Relaxed structures from a DFT study of one Kr atom in amorphous Al2O3

They can include metastable forms, forms that only their symmetry keeps from distorting, and reference structures, such as a clean host or a free molecule. Many lattices were held, and may come from another functional. Learned potentials proposed many of the starting structures, and made any amorphous part.

A cell of the film with one added Kr (44 Al, 1 Kr and 66 O atoms), relaxed in r2SCAN+rVV10:
111
Lattice="10.3617 -0.0377 0.2703 -0.0327 10.7038 -0.0019 0.276 0.0016 10.5799" pbc="T T T"
O 5.139 0.426 0.594
Al 4.689 2.17 0.558
O 2.438 10.019 0.555
Kr 7.965 3.284 0.685
O 3.969 3.915 0.708
Al 5.287 5.112 0.749
O 9.858 9.876 0.688
O 9.595 5.424 0.784
Al 8.07 6.358 0.831
Al 1.893 7.497 0.783
Al 4.535 8.084 1.041
O 10.027 1.544 1.635
O 1.938 5.905 1.6
O 4.867 6.514 1.638
O 0.273 7.729 1.634
O 7.463 0.539 1.71
Al 2.24 4.126 1.759
O 2.383 2.21 2.022
Al 0.2 5.894 2.06
O 2.908 8.284 2.208
Al 2.686 10.054 2.227
Al 5.857 10.673 2.23
O 5.323 2.286 2.347
O 6.221 4.679 2.26
O 7.526 6.963 2.371
O 5.283 9.003 2.352
Al 10.088 9.293 2.39
Al 0.903 1.497 2.61
Al 8.576 1.355 2.678
O 0.506 4.176 2.651
O 1.047 10.417 2.791
O 3.923 0.365 2.983
Al 5.968 6.251 3.11
Al 3.716 2.242 3.226
Al 6.544 3.277 3.213
O 8.298 2.982 3.393
O 3.272 4.036 3.401
O 8.921 8.874 3.65
Al 3.451 7.868 3.845
O 9.737 6.166 3.936
O 6.359 0.077 4.037
O 9.004 0.547 4.149
Al 8.225 7.278 4.06
O 0.469 2.104 4.225
O 4.54 6.533 4.186
Al 9.849 3.573 4.29
O 2.123 6.87 4.422
O 7.155 5.903 4.548
Al 4.718 0.008 4.649
Al 3.108 5.319 4.602
Al 7.83 9.969 4.71
O 3.389 9.385 4.791
O 4.108 1.763 4.906
O 6.204 3.459 4.923
Al 0.541 6.372 4.986
O 7.081 8.384 5.219
O 1.335 4.862 5.539
Al 10.028 0.769 5.636
Al 7.306 4.648 5.72
Al 4.752 3.082 5.833
O 0.785 10.165 5.785
O 8.982 3.982 5.893
O 3.93 4.628 6.05
Al 2.498 9.952 6.22
O 5.195 10.139 6.343
O 10.087 7.325 6.357
O 8.507 10.541 6.397
Al 6.025 8.503 6.634
Al 0.361 8.743 6.824
O 2.925 0.772 7.03
O 10.43 1.896 7.046
O 6.357 4.982 7.171
O 5.212 2.36 7.349
Al 1.665 4.808 7.271
O 2.111 8.66 7.345
Al 4.548 5.681 7.418
O 4.889 7.398 7.388
Al 4.763 0.639 7.571
Al 9.486 3.303 7.663
Al 1.532 1.725 7.764
O 2.737 6.039 7.895
O 2.318 3.305 7.98
O 7.221 8.548 8.003
O 7.819 2.969 8.136
Al 8.277 10.046 8.08
Al 6.095 3.634 8.344
O 10.422 4.738 8.363
O 6.499 0.321 8.517
O 9.816 9.192 8.473
Al 2.764 7.63 8.679
O 4.641 4.594 8.878
O 4.115 10.212 8.853
O 1.308 0.633 9.155
Al 7.447 1.657 9.261
Al 7.081 7.515 9.443
O 8.714 0.499 9.463
O 10.174 2.609 9.579
Al 3.263 3.629 9.558
O 1.277 7.689 9.724
Al 2.891 0.318 9.807
Al 5.593 10.125 9.786
O 3.625 1.911 9.913
O 6.135 2.672 9.891
Al 0.27 4.275 9.862
Al 10.148 8.558 10.096
O 8.66 7.632 10.243
O 6.908 5.869 10.3
O 3.641 7.574 10.273
O 6.021 8.563 10.344
Al 10.192 0.892 10.458
O 1.854 4.041 10.538

A cell of the film with one added Kr (44 Al, 1 Kr and 66 O atoms), relaxed in r2SCAN+rVV10:
111
Lattice="10.4265 -0.0272 -0.0919 -0.0272 10.315 0.1834 -0.0919 0.1834 10.7896" pbc="T T T"
Al 0.574 5.843 0.132
O 0.586 2.13 0.187
O 4.786 5.811 0.164
Al 2.784 9.79 0.201
O 4.356 0.355 0.439
O 9.091 9.279 0.434
Al 10.089 0.541 0.651
O 8.752 1.761 0.723
O 2.138 5.565 0.948
O 1.122 9.761 0.949
Al 9.793 3.285 1.018
Al 7.001 4.542 1.148
Al 0.061 8.21 1.062
O 9.66 6.562 1.188
Al 7.332 9.246 1.215
Al 2.06 2.698 1.284
O 5.691 8.5 1.321
O 6.072 3.048 1.531
O 8.406 3.865 1.926
Al 7.58 2.13 2.003
O 6.909 0.357 2.114
O 6.866 5.959 2.163
O 2.017 1.265 2.346
O 0.694 3.519 2.27
Al 4.911 10.054 2.332
O 3.207 9.187 2.383
O 10.02 0.134 2.505
O 3.268 3.721 2.503
Al 2.784 5.413 2.527
Al 8.458 6.759 2.461
O 8.107 8.483 2.665
Al 4.821 2.983 2.76
O 0.802 8.066 2.816
Al 1.353 9.843 2.822
O 4.111 6.486 2.995
O 4.452 1.306 3.128
Al 5.682 5.878 3.496
Al 8.384 10.255 3.459
O 8.233 1.841 3.642
Al 3.702 8.099 3.693
O 1.585 5.504 3.822
Al 2.804 1.256 3.92
O 5.563 4.112 3.926
O 9.331 6.273 3.924
Al 1.116 3.77 3.989
O 5.191 9.003 3.954
Al 0.561 6.937 4.165
O 6.714 6.843 4.538
O 1.984 10.023 4.561
O 2.316 2.676 4.861
Al 8.707 2.988 4.938
O 10.331 3.516 5.076
Al 6.459 8.521 5.082
O 7.759 9.752 5.055
Al 8.203 6.141 5.246
O 2.94 7.534 5.184
O 7.728 4.468 5.334
Kr 5.386 1.023 5.652
Al 5.969 4.333 5.7
O 0.489 7.74 5.733
O 4.807 5.571 5.876
Al 1.924 8.869 5.989
O 8.306 2.004 6.301
Al 8.342 0.262 6.357
Al 3.31 6.19 6.41
O 8.332 7.401 6.4
Al 1.831 2.812 6.668
O 2.085 4.904 6.653
O 5.95 8.395 6.784
O 1.456 1.049 6.94
O 3.29 9.584 6.862
O 9.754 9.756 6.958
O 6.043 3.309 7.073
Al 9.846 7.895 7.241
O 3.419 2.395 7.546
Al 3.092 0.647 7.804
Al 7.165 7.547 7.833
Al 4.533 8.661 7.843
O 7.47 0.435 7.894
Al 7.298 2.259 7.876
O 3.386 7.24 7.881
Al 0.938 5.043 7.98
O 7.077 5.785 8.044
O 9.855 5.922 7.976
O 1.071 8.518 8.008
O 0.767 3.304 8.116
Al 4.755 3.194 8.29
Al 0.583 10.312 8.276
O 8.547 3.231 8.71
O 8.513 8.294 8.716
O 4.59 10.222 8.746
O 4.419 4.767 8.886
Al 8.507 5.023 8.989
O 2.079 0.245 9.233
O 9.831 0.73 9.168
O 5.897 2.244 9.235
Al 10.145 2.551 9.228
Al 2.069 7.604 9.196
O 5.7 7.637 9.225
O 1.831 5.757 9.347
Al 5.794 5.775 9.37
Al 8.304 9.905 9.44
Al 5.428 0.701 9.884
Al 3.235 5.001 10.344
O 7.202 5.151 10.308
O 9.893 4.6 10.352
O 0.694 7.696 10.402
O 3.236 8.353 10.389
O 6.86 10.164 10.444
O 2.971 3.345 10.729
Al 4.825 7.759 10.859

A cell of the film with one added Kr (44 Al, 1 Kr and 66 O atoms), relaxed in r2SCAN+rVV10:
111
Lattice="10.4265 -0.0272 -0.0919 -0.0272 10.315 0.1834 -0.0919 0.1834 10.7896" pbc="T T T"
Al 0.583 5.826 0.13
O 0.595 2.138 0.218
O 4.817 5.762 0.18
Al 2.867 9.743 0.296
O 9.084 9.212 0.36
O 4.43 0.414 0.451
Al 10.053 0.526 0.512
O 8.722 1.792 0.652
O 1.127 9.758 0.908
Al 9.785 3.274 1.041
O 2.136 5.548 0.961
Al 0.07 8.214 1.041
Al 6.969 4.575 1.132
O 9.697 6.553 1.196
Al 7.358 9.236 1.159
Al 2.043 2.696 1.339
O 5.732 8.485 1.295
O 6.034 3.08 1.517
Al 7.543 2.149 1.934
O 8.381 3.888 1.892
O 6.894 0.355 2.058
O 6.867 6.008 2.135
O 3.24 9.224 2.211
O 9.957 0.106 2.317
O 0.67 3.495 2.312
Al 4.976 10.074 2.316
O 2.057 1.261 2.431
Al 8.465 6.781 2.433
O 3.228 3.739 2.572
Al 2.77 5.455 2.555
O 8.106 8.5 2.642
Al 1.37 9.863 2.734
Al 4.811 3.031 2.782
O 0.847 8.085 2.824
O 4.042 6.607 2.995
O 4.561 1.358 3.291
Al 5.639 6.006 3.421
Al 8.336 10.273 3.407
O 8.14 1.884 3.583
Al 3.541 8.273 3.734
O 1.559 5.529 3.841
O 5.506 4.249 3.874
O 9.296 6.33 3.922
O 5.116 9.075 3.942
Al 2.917 1.22 3.978
Al 1.111 3.791 4.025
Al 0.533 6.961 4.178
O 6.647 6.905 4.537
O 2.314 9.798 4.459
Kr 0.03 0.788 4.897
O 2.277 2.622 4.925
Al 8.64 3.025 4.896
O 10.235 3.655 5.025
O 7.677 9.787 5.034
Al 6.362 8.584 5.072
Al 8.138 6.169 5.215
O 2.988 7.461 5.248
O 7.672 4.492 5.306
Al 5.933 4.295 5.637
O 0.49 7.803 5.734
O 4.844 5.514 6.05
Al 2.024 8.757 6.09
O 8.278 1.99 6.254
Al 8.292 0.238 6.356
O 8.343 7.381 6.405
Al 3.341 6.15 6.465
O 2.103 4.868 6.682
Al 1.89 2.802 6.758
O 5.955 8.409 6.787
O 3.37 9.63 6.849
O 5.963 3.087 6.87
O 1.481 1.033 7.078
O 9.643 9.717 7.21
Al 9.836 7.858 7.294
O 3.443 2.357 7.571
Al 7.287 2.242 7.807
Al 7.146 7.493 7.804
O 7.417 0.429 7.87
Al 3.128 0.62 7.866
O 3.388 7.266 7.889
Al 4.571 8.674 7.871
Al 0.946 5.039 7.997
O 7.058 5.724 8.007
O 9.877 5.937 7.994
O 1.119 8.506 7.991
O 0.769 3.303 8.143
Al 4.796 3.189 8.205
Al 0.606 10.286 8.394
O 8.534 3.243 8.644
O 8.447 8.188 8.769
O 4.628 10.226 8.779
O 4.426 4.726 8.884
Al 8.499 5.023 8.97
O 5.938 2.295 9.195
Al 2.101 7.598 9.219
O 5.689 7.596 9.208
O 2.134 0.172 9.298
O 9.829 0.752 9.254
Al 10.117 2.611 9.27
O 1.859 5.741 9.356
Al 5.795 5.743 9.352
Al 8.292 9.859 9.372
Al 5.473 0.756 9.879
O 9.903 4.567 10.334
O 7.22 5.175 10.296
Al 3.248 4.962 10.365
O 0.704 7.681 10.386
O 3.275 8.312 10.408
O 6.889 10.194 10.415
O 2.98 3.325 10.8
Al 4.856 7.717 10.868

A cell of the film with one added Kr (44 Al, 1 Kr and 66 O atoms), relaxed in r2SCAN+rVV10:
111
Lattice="10.4265 -0.0272 -0.0919 -0.0272 10.315 0.1834 -0.0919 0.1834 10.7896" pbc="T T T"
O 4.965 5.77 0.128
O 0.681 2.175 0.22
Al 2.886 9.753 0.286
O 4.511 0.423 0.379
O 9.128 9.237 0.425
O 3.472 3.099 0.525
Al 0.824 5.701 0.454
Al 10.148 0.555 0.579
O 8.805 1.782 0.731
O 1.132 9.739 0.961
O 6.085 2.679 1.085
Al 9.625 3.353 1.149
Al 0.136 8.199 1.118
Al 7.408 9.252 1.095
O 2.421 5.414 1.281
O 5.825 8.319 1.256
Al 1.928 2.778 1.443
O 9.869 6.51 1.378
Al 6.808 4.466 1.605
Al 7.497 1.997 1.918
O 6.881 0.249 2.042
Al 4.561 2.845 2.057
O 6.987 6.151 2.124
O 3.323 9.276 2.092
O 8.28 3.745 2.24
O 0.572 3.646 2.288
Al 4.943 10.198 2.278
O 1.96 1.285 2.359
O 10.02 0.115 2.497
Al 8.575 6.771 2.475
O 8.079 8.48 2.63
Al 1.331 9.929 2.837
O 3.006 3.51 2.874
O 4.11 6.852 2.906
Al 5.823 7.305 2.856
O 0.921 8.125 2.938
O 5.579 4.064 2.98
Al 3.213 5.31 2.97
O 4.519 1.353 3.092
Al 8.385 10.223 3.419
O 8.122 1.698 3.564
Al 3.4 8.423 3.712
O 5.21 9.012 3.811
Al 2.875 1.348 3.871
Al 1.109 3.747 4.005
O 9.294 6.418 4.026
O 1.665 5.556 4.067
Al 0.536 7.016 4.276
O 2.426 9.925 4.357
O 6.599 7.073 4.506
Al 8.555 3.082 4.616
O 10.106 3.728 4.836
Al 5.645 4.148 4.82
O 4.061 4.934 4.757
O 2.014 2.457 4.931
O 7.417 4.508 4.903
O 7.813 9.78 5.039
Al 6.427 8.712 5.128
Al 7.99 6.152 5.165
O 2.911 7.506 5.186
Al 2.773 5.758 5.635
O 0.469 7.663 5.919
O 8.31 2.123 6.1
Al 8.396 0.368 6.297
O 5.831 3.306 6.476
O 1.932 4.539 6.528
O 8.243 7.145 6.566
Al 2.051 8.234 6.634
Al 1.746 2.719 6.726
O 6.167 8.755 6.845
Kr 5.019 6.23 6.889
O 1.444 0.963 7.04
O 9.682 9.746 7.075
O 3.359 9.327 7.232
O 3.386 2.347 7.428
Al 9.775 7.818 7.371
Al 7.39 2.458 7.63
O 2.357 6.712 7.604
O 7.531 0.635 7.822
Al 3.06 0.657 7.892
Al 4.774 3.21 7.889
Al 1.175 5.144 8.037
Al 7.152 7.532 8.002
Al 4.94 9.161 8.017
O 10.016 5.984 8.197
O 0.978 8.56 8.241
O 0.869 3.339 8.257
Al 0.565 10.308 8.388
O 7.159 5.806 8.537
O 4.743 0.393 8.556
O 8.64 3.335 8.637
O 8.495 8.345 8.79
O 6.072 2.571 8.94
O 4.429 4.505 9.041
O 5.705 7.989 9.144
Al 8.686 5.058 9.238
O 9.852 0.791 9.274
Al 10.187 2.644 9.309
Al 1.984 7.453 9.286
Al 8.307 10.03 9.343
O 2.13 0.284 9.353
Al 5.976 5.118 9.691
O 1.932 5.528 9.681
Al 5.594 1.137 9.928
O 3.303 8.314 10.237
O 6.916 10.355 10.411
O 9.95 4.61 10.534
Al 3.361 4.91 10.576
O 0.835 7.537 10.609
O 7.346 4.815 10.707
Al 4.886 7.716 10.694

A cell of the film with one added Kr (44 Al, 1 Kr and 66 O atoms), relaxed in r2SCAN+rVV10:
111
Lattice="10.4265 -0.0272 -0.0919 -0.0272 10.315 0.1834 -0.0919 0.1834 10.7896" pbc="T T T"
Al 4.832 7.535 0.111
O 0.445 2.191 0.163
O 4.733 5.761 0.175
Al 2.818 9.912 0.244
O 4.473 0.506 0.281
Al 0.358 5.864 0.506
O 9.061 9.337 0.476
Al 10.003 0.627 0.659
O 8.637 1.81 0.844
O 2.072 5.555 0.853
O 1.061 9.877 0.938
Al 9.642 3.322 1.048
Al 1.929 2.836 1.247
Al 0.032 8.325 1.207
Al 7.344 9.381 1.192
Al 6.919 4.675 1.304
O 5.762 8.465 1.325
O 6.006 3.129 1.422
O 9.597 6.699 1.407
Al 4.921 0.04 1.995
O 6.805 0.448 2.12
Al 7.469 2.278 2.136
O 8.322 3.955 2.06
O 6.854 6.221 2.108
O 3.273 9.485 2.061
O 0.596 3.637 2.218
O 1.948 1.459 2.323
Al 2.84 5.638 2.42
O 9.948 0.228 2.526
O 3.278 3.901 2.46
O 3.952 7.023 2.482
Al 4.795 3.069 2.694
Al 8.438 6.902 2.667
O 8.002 8.633 2.708
Al 1.25 10.081 2.809
Al 5.697 7.373 2.868
O 0.818 8.254 2.888
O 4.465 1.384 3.115
Al 8.335 0.054 3.316
O 1.537 5.597 3.628
Al 3.287 8.622 3.63
O 8.241 1.87 3.718
Al 2.85 1.398 3.852
O 5.817 3.621 3.918
Al 1.169 3.885 3.916
O 5.126 8.901 3.888
O 9.391 6.483 4.072
Al 0.769 7.052 4.347
O 2.291 10.088 4.295
O 6.741 7.02 4.431
O 2.346 2.761 4.813
Kr 4.157 5.703 4.751
O 2.469 7.697 4.834
Al 8.87 2.96 5.017
O 7.697 9.825 5.096
O 0.015 3.646 5.154
Al 8.137 6.145 5.246
Al 6.414 8.607 5.169
O 7.841 4.423 5.435
Al 6.172 3.806 5.55
O 0.586 7.192 6.166
Al 8.509 0.16 6.363
O 8.769 1.883 6.388
O 8.294 7.316 6.494
Al 2.177 8.077 6.537
O 6.231 2.434 6.611
Al 1.864 2.804 6.646
O 5.107 4.551 6.735
O 2.202 4.697 6.76
O 5.975 8.366 6.836
O 1.459 1.057 6.929
O 3.266 9.467 6.869
O 9.843 9.524 6.981
O 3.503 2.331 7.434
Al 3.683 5.399 7.382
Al 9.83 7.683 7.388
O 3.508 7.144 7.504
Al 3.127 0.618 7.727
O 7.566 0.304 7.845
Al 7.489 2.104 7.802
Al 5.001 3.115 7.842
Al 7.156 7.473 7.9
Al 4.566 8.642 7.86
Al 0.918 5.044 7.952
O 0.781 3.301 8.133
O 9.836 5.874 8.142
O 7.066 5.724 8.176
O 1.163 8.409 8.181
Al 0.658 10.243 8.234
O 8.589 3.193 8.746
O 4.66 10.25 8.653
O 8.5 8.186 8.828
O 4.378 4.673 8.918
O 9.86 0.654 9.128
O 6.037 2.346 9.058
Al 10.178 2.45 9.15
Al 8.497 4.979 9.123
O 2.132 0.266 9.214
O 2.035 5.817 9.162
O 5.598 7.578 9.247
Al 8.338 9.836 9.438
Al 5.799 5.684 9.484
Al 1.919 7.569 9.513
Al 5.506 0.822 9.721
Al 3.172 4.943 10.358
O 7.181 5.125 10.434
O 3.214 8.396 10.384
O 6.868 10.208 10.398
O 9.78 4.715 10.502
O 0.578 7.642 10.595
O 2.859 3.31 10.7

A cell of the film (44 Al and 66 O atoms), relaxed in r2SCAN+rVV10:
110
Lattice="10.4265 -0.0272 -0.0919 -0.0272 10.315 0.1834 -0.0919 0.1834 10.7896" pbc="T T T"
Al 0.646 5.828 0.12
O 0.538 2.12 0.208
O 4.821 5.754 0.194
Al 2.82 9.773 0.257
O 4.435 0.34 0.45
O 9.098 9.265 0.433
Al 10.056 0.547 0.657
O 8.702 1.746 0.769
Al 9.731 3.303 1.029
O 2.19 5.541 0.966
Al 0.118 8.216 1.037
O 1.113 9.785 0.957
Al 6.87 4.568 1.202
O 9.768 6.565 1.176
Al 7.366 9.244 1.203
Al 2.02 2.712 1.339
O 5.747 8.312 1.379
O 5.989 3.029 1.564
O 8.331 3.893 1.928
Al 7.52 2.175 2.029
O 6.851 0.323 2.109
O 6.93 6.088 2.06
O 0.64 3.523 2.274
O 3.22 9.268 2.285
O 1.997 1.276 2.431
Al 8.554 6.726 2.401
Al 4.884 10.162 2.37
O 9.995 0.098 2.527
O 3.234 3.693 2.542
Al 2.884 5.432 2.552
O 8.077 8.452 2.651
O 0.888 8.059 2.834
Al 1.32 9.871 2.819
Al 4.786 2.939 2.872
O 4.069 6.686 2.923
Al 5.793 7.181 2.884
O 4.462 1.231 3.306
Al 8.345 10.301 3.478
O 8.226 1.835 3.629
Al 3.449 8.228 3.733
O 1.626 5.5 3.816
O 9.334 6.283 3.903
O 5.177 8.876 3.859
Al 2.807 1.214 4.007
Al 1.124 3.77 3.981
O 5.524 3.768 4.104
Al 0.574 6.902 4.174
O 6.673 6.971 4.433
O 2.121 9.856 4.525
O 2.268 2.634 4.893
Al 8.671 3.026 4.926
O 10.302 3.549 5.032
Al 8.098 6.175 5.144
O 7.662 9.818 5.061
Al 6.422 8.559 5.16
O 7.723 4.505 5.341
O 2.953 7.48 5.258
Al 5.945 4.311 5.638
O 0.477 7.718 5.729
Al 1.941 8.784 6.095
O 4.926 5.564 6.18
O 8.357 1.996 6.289
Al 8.338 0.266 6.357
O 8.291 7.375 6.372
Al 3.375 6.147 6.462
Al 1.844 2.798 6.687
O 2.111 4.886 6.673
O 5.963 8.427 6.833
O 3.359 9.623 6.809
O 1.457 1.017 6.948
O 6.039 3.151 6.951
O 9.734 9.72 6.964
Al 9.827 7.842 7.219
O 3.43 2.363 7.525
Al 3.107 0.634 7.807
Al 7.315 2.255 7.831
Al 7.166 7.492 7.836
Al 4.542 8.681 7.845
O 7.46 0.431 7.886
O 3.393 7.27 7.903
Al 0.951 5.035 7.985
O 9.886 5.941 7.996
O 1.113 8.509 7.957
O 0.781 3.29 8.126
O 7.125 5.741 8.088
Al 4.799 3.171 8.195
Al 0.582 10.287 8.281
O 8.564 3.209 8.712
O 8.511 8.262 8.709
O 4.598 10.221 8.759
O 4.435 4.693 8.921
Al 8.525 4.997 9.034
O 2.1 0.198 9.247
O 9.827 0.704 9.167
O 5.927 2.253 9.213
Al 10.153 2.529 9.227
Al 2.1 7.603 9.193
O 5.716 7.576 9.223
O 1.858 5.741 9.361
Al 5.824 5.694 9.368
Al 8.296 9.876 9.412
Al 5.46 0.721 9.863
O 7.19 5.067 10.345
O 9.901 4.612 10.365
Al 3.252 4.933 10.365
O 0.74 7.704 10.38
O 3.269 8.341 10.407
O 6.828 10.07 10.428
O 2.92 3.294 10.76
Al 4.837 7.696 10.8

A cell of the film with one added Kr (44 Al, 1 Kr and 66 O atoms), relaxed in r2SCAN+rVV10:
111
Lattice="10.7622 0.0518 -0.1231 0.0518 10.4534 0.0866 -0.1231 0.0866 10.4539" pbc="T T T"
O 0.444 1.046 0.178
O 3.051 4.411 0.397
Kr 8.599 2.275 0.584
O 8.101 7.973 0.95
O 5.586 8.881 0.888
Al 9.135 9.376 0.92
O 2.996 7.184 1.008
Al 3.823 8.785 1.017
O 5.937 1.292 1.094
O 0.331 6.31 1.09
Al 7.01 4.789 1.159
Al 10.48 4.763 1.242
Al 1.05 0.176 1.507
O 2.807 10.137 1.634
O 10.683 9.379 1.855
Al 2.735 3.834 2.045
O 8.812 4.634 2.003
Al 6.295 10.08 2.031
O 8.15 10.388 1.974
O 0.955 3.683 2.213
O 6.637 6.164 2.338
O 3.678 2.405 2.513
O 6.039 3.868 2.469
Al 5.552 2.15 2.64
Al 7.776 7.474 2.647
Al 2.786 6.917 2.709
Al 3.278 0.694 2.999
O 3.271 5.257 3.01
O 5.018 0.337 3.116
O 1.309 1.036 3.105
O 3.921 8.185 3.074
Al 8.523 0.979 3.212
O 6.722 8.751 3.227
O 9.61 2.319 3.284
Al 10.742 8.243 3.263
O 9.246 7.509 3.482
O 7.064 1.858 3.673
Al 8.758 3.935 3.678
O 1.396 7.179 3.7
Al 0.52 2.832 3.848
Al 6.032 5.099 3.854
Al 5.323 8.221 4.077
O 10.296 4.344 4.443
O 8.531 0.128 4.73
O 2.051 3.489 4.663
O 7.505 4.63 4.74
Al 3.161 4.816 4.718
O 3.014 0.185 4.78
Al 1.243 0.28 4.793
O 5.67 6.634 4.8
O 0.585 9.161 4.817
O 4.748 4.113 4.95
Al 7.237 1.312 5.43
O 0.585 1.694 5.527
Al 1.449 7.598 5.525
O 5.483 1.423 5.705
O 5.451 9.01 5.65
O 2.7 6.124 5.772
Al 4.507 10.453 5.889
Al 10.482 5.132 5.985
O -0.001 6.822 6.11
O 7.998 2.661 6.245
Al 8.684 9.528 6.178
Al 1.587 2.902 6.327
Al 4.809 2.941 6.286
Al 6.153 7.303 6.446
O 7.915 7.949 6.405
Al 7.481 4.415 6.694
O 3.202 2.367 6.842
O 9.026 5.428 6.939
O 7.652 0.226 7.019
O 2.19 8.19 7.028
O 0.859 4.247 7.068
Al 9.462 7.289 7.156
O 9.962 9.168 7.327
O 6.603 5.892 7.43
O 5.804 3.637 7.48
Al 3.058 6.551 7.471
O 4.61 7.46 7.499
O 4.188 10.405 7.639
Al 8.184 2.147 7.928
O 1.493 0.135 8.168
Al 2.929 1.201 8.263
O 9.841 1.609 8.308
O 8.085 3.803 8.463
O 3.768 5.044 8.489
Al 4.737 8.921 8.455
Al 1.973 8.893 8.631
Al 10.512 10.319 8.737
Al 5.742 5.043 8.775
O 9.821 6.772 8.84
Al 7.449 10.18 8.784
O 1.737 2.635 8.895
O 6.861 1.369 8.982
Al 8.934 5.208 9.041
O 6.439 8.773 8.969
O 2.049 6.745 9.073
Al 3.112 3.596 9.334
O 4.059 2.079 9.398
Al 0.116 2.528 9.542
O 3.451 9.023 9.642
O 8.934 9.966 9.703
O 0.599 8.832 9.757
Al 5.705 2.199 10.01
O 10.278 4.222 9.973
O 5.125 6.505 10.014
Al 0.453 7.08 9.98
O 7.542 5.852 10.127
Al 3.39 6.139 10.191
O 5.89 3.94 10.255
Al 6.538 7.553 10.425

A cell of the film with one added Kr (44 Al, 1 Kr and 66 O atoms), relaxed in r2SCAN+rVV10:
111
Lattice="10.7622 0.0518 -0.1231 0.0518 10.4534 0.0866 -0.1231 0.0866 10.4539" pbc="T T T"
Al 6.617 7.791 0.175
O 0.286 0.423 0.302
O 4.932 6.964 0.258
O 3.119 4.465 0.503
Al 10.196 3.822 0.83
O 5.657 9.228 0.909
Al 9.328 9.618 0.877
O 2.494 7.269 1.038
Al 3.96 8.626 1.01
O 6.058 1.548 1.144
O 8.232 8.171 1.144
Al 6.941 4.934 1.226
O 8.573 4.139 1.681
O 2.953 10.087 1.699
O 8.149 0.157 1.753
Al 1.22 10.421 1.765
O 0.907 3.549 2.037
Al 6.359 10.338 2.038
Al 2.667 3.871 2.091
O 10.715 9.302 2.103
O 5.808 4.165 2.447
Kr 10.329 6.284 2.384
O 3.681 2.496 2.514
Al 5.584 2.388 2.649
O 7.052 6.237 2.63
Al 2.724 7.027 2.733
Al 7.902 7.776 2.847
O 4.099 8.072 2.839
Al 3.394 0.777 2.98
O 9.757 2.194 2.963
O 3.076 5.35 3.035
O 1.441 1.005 3.13
O 5.155 0.587 3.164
Al 8.513 1.065 3.16
O 6.698 8.959 3.283
O 7.26 2.262 3.501
Al 8.546 3.646 3.528
Al 0.499 2.793 3.762
Al 0.009 8.458 3.807
Al 6.079 5.178 3.92
O 1.561 7.509 3.889
Al 5.324 8.23 4.031
O 9.09 8.307 4.084
O 10.126 4.159 4.31
O 1.99 3.604 4.593
O 8.452 0.378 4.745
Al 3.152 4.903 4.732
O 3.176 0.326 4.798
Al 1.424 0.377 4.849
O 7.422 4.444 4.766
O 5.507 6.632 4.779
O 4.703 4.146 4.944
O 0.763 9.308 5.16
O 0.623 1.753 5.467
O 5.279 8.949 5.62
O 5.658 1.51 5.668
Al 1.548 7.628 5.711
Al 8.433 9.325 5.727
Al 4.621 0.083 5.792
Al 10.473 5.02 5.808
Al 7.444 1.382 5.855
O 2.75 6.124 5.915
O 0.049 6.737 5.922
Al 1.621 2.95 6.248
Al 4.85 2.968 6.225
O 7.667 7.805 6.187
Al 6.004 7.244 6.434
O 8.974 5.415 6.526
O 8.276 2.675 6.663
Al 7.563 4.381 6.659
O 3.232 2.448 6.829
Al 9.27 7.159 6.765
O 9.743 8.971 6.898
O 0.789 4.193 7.031
O 7.485 10.388 6.99
O 2.23 8.168 7.234
O 6.554 5.831 7.349
O 5.917 3.508 7.431
Al 3.131 6.498 7.621
O 4.64 7.454 7.63
O 4.296 10.483 7.64
O 9.934 1.139 8.118
O 1.63 0.313 8.333
Al 3.12 1.314 8.287
Al 10.113 9.808 8.381
Al 8.711 2.502 8.481
O 9.521 6.91 8.502
Al 4.728 8.97 8.483
O 8.057 4.204 8.641
Al 5.895 4.827 8.636
O 4.01 5.072 8.634
Al 1.98 9.074 8.708
Al 7.411 10.279 8.723
O 7.24 1.528 9.126
O 1.897 2.596 9.145
O 2.012 6.403 9.081
O 6.377 8.894 9.058
Al 0.423 1.635 9.411
O 4.297 2.171 9.361
Al 8.684 5.652 9.371
O 0.465 8.578 9.406
Al 3.256 3.637 9.485
Al 0.313 6.77 9.491
O 8.827 9.726 9.594
O 3.431 9.025 9.673
O 9.922 2.858 9.888
Al 5.935 2.305 10.025
O 5.977 4.056 10.267
O 10.266 5.461 10.293
O 7.256 6.211 10.276
Al 3.281 6.226 10.4
